Relaxed crystal structures

Ca3(PO4)2 (R-3m), relaxed in HSE06:
{"group": "R-3m", "cell": {"a": 5.266, "c": 18.644}, "sites": [["Ca", "3a", 0, 0, 0], ["Ca", "6c", 0, 0, 0.2035], ["P", "6c", 0, 0, 0.4049], ["O", "6c", 0, 0, 0.3233], ["O", "18h", -0.1594, 0.1594, 0.4326]]}

Ca3(PO4)2 (R-3m), relaxed in HSEsol:
{"group": "R-3m", "cell": {"a": 5.207, "c": 18.467}, "sites": [["Ca", "3a", 0, 0, 0], ["Ca", "6c", 0, 0, 0.2029], ["P", "6c", 0, 0, 0.4051], ["O", "6c", 0, 0, 0.323], ["O", "18h", -0.1605, 0.1605, 0.4331]]}

Be3(PO4)2 (C2/c), relaxed in HSE06:
{"group": "C2/c", "cell": {"a": 7.597, "b": 5.05, "c": 13.597, "beta": 104.54}, "sites": [["Be", "4e", 0, 0.4378, 0.25], ["Be", "8f", 0.0324, 0.1714, 0.0622], ["P", "8f", 0.7081, 0.1435, 0.1277], ["O", "8f", 0.912, 0.2328, 0.1484], ["O", "8f", 0.6535, 0.1212, 0.2264], ["O", "8f", 0.6808, 0.8877, 0.0691], ["O", "8f", 0.596, 0.3613, 0.0576]]}

Be3(PO4)2 (Fdd2), relaxed in HSE06:
{"group": "Fdd2", "cell": {"a": 7.68, "b": 26.536, "c": 5.062}, "sites": [["Be", "8a", 0, 0, 0], ["Be", "16b", 0.9006, 0.095, 0.237], ["P", "16b", 0.2475, 0.0619, 0.2482], ["O", "16b", 0.0508, 0.0508, 0.1872], ["O", "16b", 0.3358, 0.0139, 0.3294], ["O", "16b", 0.255, 0.0992, 0.4901], ["O", "16b", 0.3239, 0.0884, 0.0154]]}

Mg3(PO4)2 (P21/c), relaxed in HSE06:
{"group": "P2_1/c", "cell": {"a": 5.925, "b": 4.74, "c": 10.227, "beta": 89.7}, "sites": [["Mg", "2a", 0, 0, 0], ["Mg", "4e", 0.2625, 0.9888, 0.2782], ["P", "4e", 0.2422, 0.4259, 0.098], ["O", "4e", 0.2224, 0.7459, 0.1055], ["O", "4e", 0.243, 0.185, 0.4571], ["O", "4e", 0.0326, 0.2706, 0.161], ["O", "4e", 0.439, 0.3124, 0.1784]]}

Ba3Ta2O8 (R-3m), relaxed in HSE06:
{"group": "R-3m", "cell": {"a": 6.118, "c": 21.193}, "sites": [["Ba", "3a", 0, 0, 0], ["Ba", "6c", 0, 0, 0.1982], ["Ta", "6c", 0, 0, 0.4052], ["O", "6c", 0, 0, 0.3188], ["O", "18h", -0.165, 0.165, 0.4339]]}
